Relaxed structures: Pbcm PbO(100) on Pnma NdBO3(011)

2 cells of PbO(100) on 1 of NdBO3(011), with [010] along [100]; the film is strained by +3.5% and +0.8% in the plane and −0.5% along its normal. The learned potential PET-MAD placed the film on the substrate, for up to three pairs of terminations. DFT then relaxed up to 6 Å on each side of the interface, with the rest of the substrate held and the rest of the film rigid, and the same atoms of each slab alone.

The interface (20 B, 20 Nd, 92 O and 32 Pb atoms), relaxed in r2SCAN+rVV10:
164
Lattice="5.6952 0 0 0 9.5193 0 0 0 57.6" pbc="T T F"
O 0.694 4.676 7.222
O 2.148 9.434 7.222
Nd 1.452 2.323 7.354
Nd 1.401 7.08 7.354
O 5.188 1.205 7.928
O 3.358 5.965 7.929
O 3.361 3.519 7.964
O 5.182 8.278 7.963
B 0.542 4.682 8.576
B 3.351 4.753 8.552
B 2.301 9.441 8.576
B 5.192 9.512 8.55
O 2.304 1.113 9.272
O 0.593 3.514 9.311
O 0.544 5.872 9.273
O 2.254 8.274 9.311
O 5.141 0.011 9.954
O 3.403 4.771 9.955
Nd 4.255 2.391 10.079
Nd 4.289 7.153 10.078
Nd 1.364 0.102 11.517
Nd 1.485 4.861 11.519
O 2.33 2.445 11.688
O 0.518 7.204 11.688
O 5.119 3.803 12.235
O 3.424 8.563 12.235
O 5.191 1.429 12.322
O 3.352 6.188 12.322
B 5.215 2.646 12.957
B 3.328 7.406 12.957
B 2.367 2.475 13.064
B 0.48 7.234 13.064
O 2.343 3.693 13.699
O 0.504 8.452 13.699
O 2.271 1.318 13.786
O 0.577 6.078 13.786
O 5.191 2.682 14.33
O 3.352 7.441 14.33
Nd 4.316 0.266 14.443
Nd 4.227 5.025 14.443
Nd 1.379 2.764 15.854
Nd 1.469 7.524 15.854
O 0.504 0.348 15.966
O 2.343 5.108 15.966
O 3.424 1.712 16.51
O 5.119 6.471 16.51
O 5.191 4.097 16.597
O 3.352 8.856 16.597
B 3.328 0.555 17.232
B 5.215 5.314 17.232
B 0.48 0.383 17.339
B 2.367 5.143 17.339
O 0.504 1.601 17.975
O 2.343 6.361 17.975
O 2.271 3.986 18.061
O 0.577 8.746 18.061
O 3.352 0.59 18.605
O 5.191 5.35 18.605
Nd 4.316 2.934 18.718
Nd 4.227 7.693 18.718
Nd 1.469 0.673 20.129
Nd 1.379 5.432 20.129
O 0.504 3.016 20.242
O 2.343 7.776 20.242
O 3.424 4.38 20.786
O 5.119 9.139 20.786
O 3.352 2.005 20.873
O 5.191 6.765 20.873
B 3.328 3.223 21.508
B 5.215 7.983 21.508
B 0.48 3.051 21.615
B 2.367 7.811 21.615
O 0.564 1.898 22.339
O 0.504 4.269 22.25
O 2.287 6.659 22.339
O 2.343 9.029 22.25
O 3.358 3.258 22.879
O 5.185 8.018 22.879
Nd 4.202 0.847 22.995
Nd 4.342 5.604 22.993
Nd 1.455 3.321 24.424
Nd 1.402 8.083 24.415
O 0.541 5.69 24.509
O 2.324 0.932 24.555
O 5.1 2.248 25.09
O 3.447 7.002 25.095
O 5.196 9.407 25.144
O 3.359 4.642 25.162
B 5.181 1.087 25.828
B 3.365 5.844 25.835
B 0.507 5.724 25.905
B 2.348 0.965 25.954
O 2.334 2.208 26.531
O 0.513 4.519 26.541
O 0.521 6.967 26.476
O 2.343 9.276 26.59
Nd 4.337 8.198 27.033
Nd 4.241 3.425 27.052
O 5.053 1.1 27.179
O 3.489 5.867 27.191
Pb 3.721 0.822 29.832
Pb 1.106 3.202 29.77
Pb 1.111 7.916 29.812
Pb 3.835 5.626 29.916
O 3.339 3.208 30.185
O 3.309 7.958 30.298
O 1.546 0.867 30.41
O 1.63 5.61 30.429
O 0.442 3.256 31.927
O 4.413 0.865 31.959
O 0.452 7.991 31.953
O 4.429 5.63 32.101
Pb 3.951 3.193 32.442
Pb 0.9 0.822 32.513
Pb 3.968 7.969 32.513
Pb 0.935 5.56 32.554
Pb 3.499 0.836 35.682
Pb 0.861 3.199 35.682
Pb 3.499 5.596 35.682
Pb 0.861 7.959 35.682
O 1.312 0.821 36.254
O 3.049 3.207 36.253
O 1.312 5.581 36.254
O 3.049 7.966 36.253
O 4.157 0.823 37.812
O 0.201 3.209 37.813
O 4.157 5.582 37.812
O 0.201 7.969 37.813
Pb 0.652 0.832 38.384
Pb 3.708 3.203 38.383
Pb 0.652 5.591 38.384
Pb 3.708 7.962 38.383
Pb 3.499 0.836 41.565
Pb 0.861 3.199 41.565
Pb 3.499 5.596 41.565
Pb 0.861 7.959 41.565
O 1.312 0.821 42.137
O 3.049 3.207 42.136
O 1.312 5.581 42.137
O 3.049 7.966 42.136
O 4.157 0.823 43.695
O 0.201 3.209 43.696
O 4.157 5.582 43.695
O 0.201 7.969 43.696
Pb 0.652 0.832 44.267
Pb 3.708 3.203 44.265
Pb 0.652 5.591 44.267
Pb 3.708 7.962 44.265
Pb 3.517 0.831 47.485
Pb 0.879 3.212 47.485
Pb 3.517 5.59 47.485
Pb 0.879 7.971 47.485
O 3.065 3.211 48.047
O 3.065 7.971 48.047
O 1.329 0.832 48.05
O 1.329 5.592 48.05
O 4.174 0.832 49.611
O 0.222 3.213 49.613
O 4.174 5.592 49.611
O 0.222 7.973 49.613
Pb 0.67 0.827 50.173
Pb 3.725 3.208 50.172
Pb 0.67 5.587 50.173
Pb 3.725 7.967 50.172

The strained slab of Pbcm PbO(100) alone (32 O and 32 Pb atoms), relaxed in r2SCAN+rVV10:
64
Lattice="5.6952 0 0 0 9.5193 0 0 0 33.6" pbc="T T F"
Pb 3.368 0.814 6.6
Pb 0.725 3.194 6.601
Pb 3.366 5.573 6.599
Pb 0.724 7.953 6.601
O 1.179 0.907 7.166
O 2.912 3.289 7.166
O 1.178 5.67 7.166
O 2.912 8.05 7.165
O 4.031 0.902 8.721
O 0.063 3.282 8.723
O 4.031 5.661 8.72
O 0.065 8.041 8.723
Pb 0.52 0.82 9.291
Pb 3.574 3.203 9.29
Pb 0.519 5.581 9.292
Pb 3.574 7.962 9.289
Pb 3.375 0.864 12.51
Pb 0.737 3.227 12.509
Pb 3.375 5.624 12.51
Pb 0.737 7.987 12.509
O 1.188 0.85 13.082
O 2.925 3.235 13.081
O 1.188 5.609 13.082
O 2.925 7.995 13.081
O 4.032 0.851 14.64
O 0.076 3.237 14.641
O 4.032 5.611 14.64
O 0.076 7.997 14.641
Pb 0.527 0.86 15.212
Pb 3.583 3.231 15.21
Pb 0.527 5.62 15.212
Pb 3.583 7.991 15.21
Pb 3.375 0.864 18.393
Pb 0.737 3.227 18.392
Pb 3.375 5.624 18.393
Pb 0.737 7.987 18.392
O 1.188 0.85 18.965
O 2.925 3.235 18.963
O 1.188 5.609 18.965
O 2.925 7.995 18.963
O 4.032 0.851 20.523
O 0.076 3.237 20.523
O 4.032 5.611 20.523
O 0.076 7.997 20.523
Pb 0.527 0.86 21.095
Pb 3.583 3.231 21.093
Pb 0.527 5.62 21.095
Pb 3.583 7.991 21.093
Pb 3.393 0.859 24.313
Pb 0.754 3.24 24.313
Pb 3.393 5.619 24.313
Pb 0.754 8 24.313
O 1.205 0.861 24.878
O 2.941 3.24 24.875
O 1.205 5.62 24.878
O 2.941 7.999 24.875
O 4.049 0.861 26.439
O 0.098 3.241 26.44
O 4.049 5.62 26.439
O 0.098 8.001 26.44
Pb 0.545 0.856 27.001
Pb 3.601 3.236 26.999
Pb 0.545 5.615 27.001
Pb 3.601 7.996 26.999
